Relaxed structures: P-4m2 Ga2AsP(112) [zincblende (110)] on Cmc21 Bi2SiO5(110)

1 cell of Ga2AsP(112) on 1 of Bi2SiO5(110), with [1-10] along [001]; the film is strained by +2.6% and −4.0% in the plane and +1.2% along its normal. The learned potential PET-MAD placed the film on the substrate, for up to three pairs of terminations. DFT then relaxed up to 6 Å on each side of the interface, with the rest of the substrate held and the rest of the film rigid, and the same atoms of each slab alone.

The interface (12 As, 16 Bi, 24 Ga, 40 O, 12 P and 8 Si atoms), relaxed in r2SCAN+rVV10:
112
Lattice="5.3101 0 0 0 8.0458 0 0 0 57.6" pbc="T T F"
Bi 4.846 4.346 6.922
O 3.321 5.763 7.41
O 3.7 2.759 7.512
O 3.202 0.245 8.542
O 0.659 3.653 8.527
Bi 5.043 1.538 8.714
Si 3.053 6.719 8.689
O 1.515 6.429 9.253
O 4.144 6.163 9.813
Bi 2.441 3.776 10.036
Si 0.353 6.205 10.427
O 4.101 2.148 10.525
O 1.429 2.044 10.715
O 0.705 4.795 11.106
O 0.42 7.441 11.449
Bi 2.646 0.336 11.596
Bi 5.302 2.786 12.273
O 3.047 3.943 12.343
O 4.106 1.097 13.156
O 1.451 1.062 13.254
O 3.047 6.556 13.287
Si 2.939 4.976 13.572
Bi 0.021 7.507 13.908
O 1.522 4.688 14.37
O 4.177 4.599 14.615
Bi 2.676 1.78 15.077
Si 0.284 4.311 15.414
O 4.106 0.179 15.731
O 0.392 2.731 15.698
O 1.451 0.144 15.829
O 0.392 5.344 16.642
Bi 2.676 6.473 16.773
Bi 0.021 0.957 17.355
O 3.047 2.085 17.485
O 4.106 7.285 18.298
O 3.047 4.699 18.429
O 1.451 7.25 18.396
Si 2.939 3.119 18.714
Bi 0.021 5.65 19.05
O 1.522 2.83 19.512
O 4.177 2.742 19.757
Bi 2.676 7.968 20.219
Si 0.284 2.453 20.555
O 0.392 0.874 20.84
O 4.106 6.368 20.873
O 1.451 6.332 20.971
O 0.396 3.481 21.789
Bi 2.684 4.646 21.891
Bi 0.03 7.111 22.529
O 3.103 0.091 22.687
O 3.227 2.749 23.318
O 4.172 5.407 23.333
O 1.555 5.28 23.653
Si 2.976 1.239 23.8
Bi 5.226 3.752 24.094
O 1.483 1.123 24.494
O 4.147 1.008 24.973
Si 0.323 0.502 25.521
Bi 2.592 6.127 25.504
O 0.377 6.961 25.465
O 3.839 4.345 25.77
Bi 2.638 2.945 26.806
O 0.629 1.208 26.931
O 1.469 4.773 26.999
As 3.951 6.924 28.332
Ga 0.261 5.1 28.466
Ga 5.217 0.91 28.653
P 4.256 3.089 28.832
As 1.531 0.94 30.477
P 1.476 5.047 30.534
Ga 2.899 6.929 30.524
Ga 2.753 3.072 30.628
Ga 0.201 0.925 32.533
Ga 0.145 5.05 32.487
P 4.16 7.023 32.519
As 4.174 2.974 32.563
P 1.507 0.976 34.507
Ga 2.82 2.962 34.546
As 1.496 5 34.507
Ga 2.818 7.037 34.468
Ga 0.163 0.992 36.452
P 4.162 2.978 36.492
Ga 0.165 4.963 36.531
As 4.151 7.001 36.491
Ga 2.818 2.993 38.437
As 1.496 0.956 38.476
P 1.507 4.979 38.476
Ga 2.82 6.965 38.515
Ga 0.163 4.995 40.421
Ga 0.165 0.92 40.5
As 4.151 2.957 40.46
P 4.162 6.98 40.461
P 1.507 0.935 42.445
As 1.496 4.958 42.445
Ga 2.818 6.996 42.406
Ga 2.82 2.921 42.484
Ga 0.163 0.951 44.39
P 4.162 2.936 44.429
As 4.151 6.959 44.429
Ga 0.165 4.922 44.469
As 1.471 0.927 46.422
Ga 2.812 2.965 46.364
P 1.48 4.939 46.433
Ga 2.787 6.923 46.417
As 4.155 2.934 48.393
P 4.152 6.94 48.353
Ga 0.149 0.869 48.487
Ga 0.183 4.981 48.453
Ga 2.379 2.9 50.004
Ga 2.469 6.965 49.969
P 1.321 0.875 50.547
As 1.281 4.969 50.664

The strained slab of P-4m2 Ga2AsP(112) [zincblende (110)] alone (12 As, 24 Ga and 12 P atoms), relaxed in r2SCAN+rVV10:
48
Lattice="5.3101 0 0 0 8.0458 0 0 0 35.84" pbc="T T F"
As 3.98 6.973 6.715
P 4.025 3.026 6.83
Ga 5.069 1 7.388
Ga 5.175 4.979 7.423
Ga 2.853 3.032 8.889
Ga 2.897 6.965 8.935
As 1.545 0.964 8.993
P 1.546 5.01 9.031
Ga 0.206 0.939 11.03
As 4.172 2.978 10.957
Ga 0.18 5.03 10.971
P 4.184 7.013 10.954
Ga 2.862 7.034 12.923
P 1.551 0.974 12.962
Ga 2.863 2.96 13.001
As 1.539 4.997 12.962
Ga 0.207 0.99 14.907
P 4.206 2.975 14.946
As 4.194 6.998 14.946
Ga 0.208 4.961 14.986
As 1.539 0.954 16.931
Ga 2.862 2.991 16.892
P 1.551 4.976 16.931
Ga 2.863 6.962 16.97
As 4.194 2.955 18.915
Ga 0.207 4.992 18.876
P 4.206 6.977 18.915
Ga 0.208 0.917 18.954
P 1.551 0.933 20.9
Ga 2.863 2.919 20.939
As 1.539 4.956 20.899
Ga 2.862 6.993 20.861
Ga 0.207 0.949 22.845
P 4.206 2.934 22.884
Ga 0.208 4.92 22.923
As 4.194 6.957 22.884
Ga 2.856 2.962 24.819
As 1.514 0.925 24.877
P 1.524 4.936 24.888
Ga 2.83 6.92 24.872
As 4.199 2.932 26.848
P 4.196 6.938 26.808
Ga 0.192 0.867 26.942
Ga 0.226 4.978 26.908
Ga 2.513 6.962 28.424
Ga 2.422 2.897 28.459
P 1.364 0.873 29.002
As 1.325 4.966 29.119
